Relaxed structures: F-43m ZnSe(110) on P4/nmm LaSF(001)

3 cells of ZnSe(110) on 4 of LaSF(001), with [001] along [110]; the film is strained by +1.2% and −4.6% in the plane and +0.8% along its normal. The learned potential PET-MAD placed the film on the substrate, for up to three pairs of terminations. DFT then relaxed up to 6 Å on each side of the interface, with the rest of the substrate held and the rest of the film rigid, and the same atoms of each slab alone.

The interface (24 F, 24 La, 24 S, 30 Se and 30 Zn atoms), relaxed in r2SCAN+rVV10:
132
Lattice="4.0386 4.0386 0 -8.0772 8.0772 0 0 0 53.76" pbc="T T F"
S -2.017 4.04 7.064
S 2.022 4.04 7.064
S -6.056 8.078 7.064
S -2.017 8.078 7.064
La 0.004 2.014 7.959
La -4.034 6.053 7.959
La 0.004 6.053 7.959
La -4.034 10.092 7.959
F -4.033 4.034 9.576
F 0.006 4.034 9.576
F -2.017 6.054 9.574
F 2.022 6.054 9.574
F -8.072 8.072 9.576
F -4.033 8.072 9.576
F -6.055 10.093 9.574
F -2.017 10.093 9.574
La -2.017 4.037 11.181
La 2.022 4.037 11.181
La -6.056 8.076 11.181
La -2.017 8.076 11.181
S 0 2.019 12.004
S -4.039 6.058 12.004
S 0 6.058 12.004
S -4.039 10.097 12.004
S -2.019 4.039 14.11
S 2.019 4.039 14.11
S -6.058 8.077 14.11
S -2.019 8.077 14.11
La 0 2.019 14.932
La -4.039 6.058 14.932
La 0 6.058 14.932
La -4.039 10.097 14.932
F 0 0 16.523
F -2.019 2.019 16.523
F 2.019 2.019 16.523
F -4.039 4.039 16.523
F 0 4.039 16.523
F -6.058 6.058 16.523
F -2.019 6.058 16.523
F -4.039 8.077 16.523
La -2.019 4.039 18.114
La 2.019 4.039 18.114
La -6.058 8.077 18.114
La -2.019 8.077 18.114
S 0 2.019 18.936
S -4.039 6.058 18.936
S 0 6.058 18.936
S -4.039 10.097 18.936
S -2.019 4.039 21.042
S 2.019 4.039 21.042
S -6.058 8.077 21.042
S -2.019 8.077 21.042
La 0.004 2.009 21.821
La -4.048 6.062 21.821
La -0.001 6.057 21.893
La -4.029 10.106 21.937
F -0.015 0.084 23.406
F -5.974 6.043 23.406
F -1.96 2.014 23.452
F 1.948 2.033 23.473
F -0.016 3.962 23.493
F -4.043 4.097 23.452
F -2.095 6.042 23.493
F -4.025 8.005 23.473
La -2.049 4.009 24.965
La -6.055 8.08 25.012
La 1.989 4.014 25.107
La -2.043 8.046 25.107
S -3.957 10.178 25.614
S 0.041 6.098 25.707
S -0.06 1.845 26.068
S -4.213 5.998 26.068
Se 0.768 4.064 28.399
Se -1.993 6.825 28.399
Se -5.057 9.077 28.379
Zn 0.729 1.67 28.459
Zn -4.387 6.786 28.46
Zn -1.446 4.612 28.977
Zn -3.985 10.15 30.267
Se -0.136 0.48 30.392
Se -5.577 5.922 30.392
Se -2.768 3.29 30.458
Zn 1.566 4.905 30.504
Zn -1.152 7.623 30.504
Zn 0.848 1.468 32.404
Zn -4.589 6.905 32.404
Se -4.832 9.303 32.418
Se 0.549 3.889 32.452
Zn -1.831 4.227 32.492
Se -2.169 6.606 32.452
Se -0.133 0.54 34.446
Se -2.825 3.232 34.446
Zn 1.511 4.877 34.445
Se -5.518 5.925 34.446
Zn -1.181 7.569 34.445
Zn -3.873 10.262 34.445
Zn 0.838 1.512 36.456
Se 0.54 3.905 36.456
Zn -1.854 4.204 36.456
Se -2.152 6.598 36.456
Zn -4.546 6.896 36.456
Se -4.845 9.29 36.456
Se -0.133 0.54 38.467
Se -2.825 3.232 38.467
Zn 1.511 4.877 38.467
Se -5.518 5.925 38.467
Zn -1.181 7.569 38.467
Zn -3.873 10.262 38.467
Zn 0.838 1.512 40.477
Se 0.54 3.905 40.478
Zn -1.854 4.204 40.477
Se -2.152 6.598 40.478
Zn -4.546 6.896 40.477
Se -4.845 9.29 40.478
Se -0.113 0.553 42.509
Se -2.806 3.245 42.509
Zn 1.526 4.884 42.455
Se -5.498 5.938 42.509
Zn -1.166 7.577 42.455
Zn -3.859 10.269 42.455
Se 0.54 3.897 44.459
Se -2.153 6.589 44.459
Se -4.845 9.281 44.459
Zn 0.829 1.494 44.591
Zn -1.864 4.186 44.591
Zn -4.556 6.878 44.591
Zn 1.81 5.164 46.007
Zn -0.883 7.857 46.007
Zn -3.575 10.549 46.007
Se -0.036 0.625 46.679
Se -2.729 3.317 46.679
Se -5.421 6.01 46.679

The strained slab of F-43m ZnSe(110) alone (30 Se and 30 Zn atoms), relaxed in r2SCAN+rVV10:
60
Lattice="4.0386 4.0386 0 -8.0772 8.0772 0 0 0 32" pbc="T T F"
Se 0.628 3.99 6.782
Se -2.063 6.681 6.782
Se -4.756 9.375 6.781
Zn 1.129 1.798 7.455
Zn -1.564 4.49 7.455
Zn -4.256 7.183 7.455
Zn 1.493 4.858 8.871
Zn -1.199 7.55 8.871
Zn -3.892 10.242 8.871
Se -0.142 0.528 9.004
Se -2.834 3.222 9.003
Se -5.527 5.914 9.004
Zn 0.843 1.516 11.008
Se 0.55 3.915 10.952
Zn -1.849 4.208 11.008
Se -2.142 6.608 10.952
Zn -4.541 6.9 11.008
Se -4.835 9.299 10.953
Se -0.145 0.535 12.985
Se -2.837 3.227 12.985
Zn 1.5 4.872 12.985
Se -5.529 5.919 12.985
Zn -1.193 7.564 12.985
Zn -3.885 10.257 12.985
Zn 0.827 1.506 14.995
Se 0.528 3.9 14.996
Zn -1.866 4.199 14.995
Se -2.164 6.593 14.996
Zn -4.558 6.891 14.995
Se -4.856 9.285 14.996
Se -0.145 0.535 17.007
Se -2.837 3.227 17.007
Zn 1.5 4.872 17.006
Se -5.529 5.919 17.007
Zn -1.193 7.564 17.006
Zn -3.885 10.257 17.006
Zn 0.827 1.506 19.017
Se 0.528 3.9 19.017
Zn -1.866 4.199 19.017
Se -2.164 6.593 19.017
Zn -4.558 6.891 19.017
Se -4.856 9.285 19.017
Se -0.125 0.548 21.049
Se -2.817 3.24 21.049
Zn 1.514 4.879 20.994
Se -5.51 5.932 21.049
Zn -1.178 7.572 20.994
Zn -3.87 10.264 20.994
Se 0.528 3.892 22.998
Se -2.164 6.584 22.998
Se -4.857 9.276 22.998
Zn 0.817 1.489 23.131
Zn -1.875 4.181 23.131
Zn -4.568 6.873 23.131
Zn 1.798 5.159 24.546
Zn -0.894 7.852 24.546
Zn -3.587 10.544 24.546
Se -0.048 0.62 25.219
Se -2.74 3.312 25.219
Se -5.433 6.005 25.219
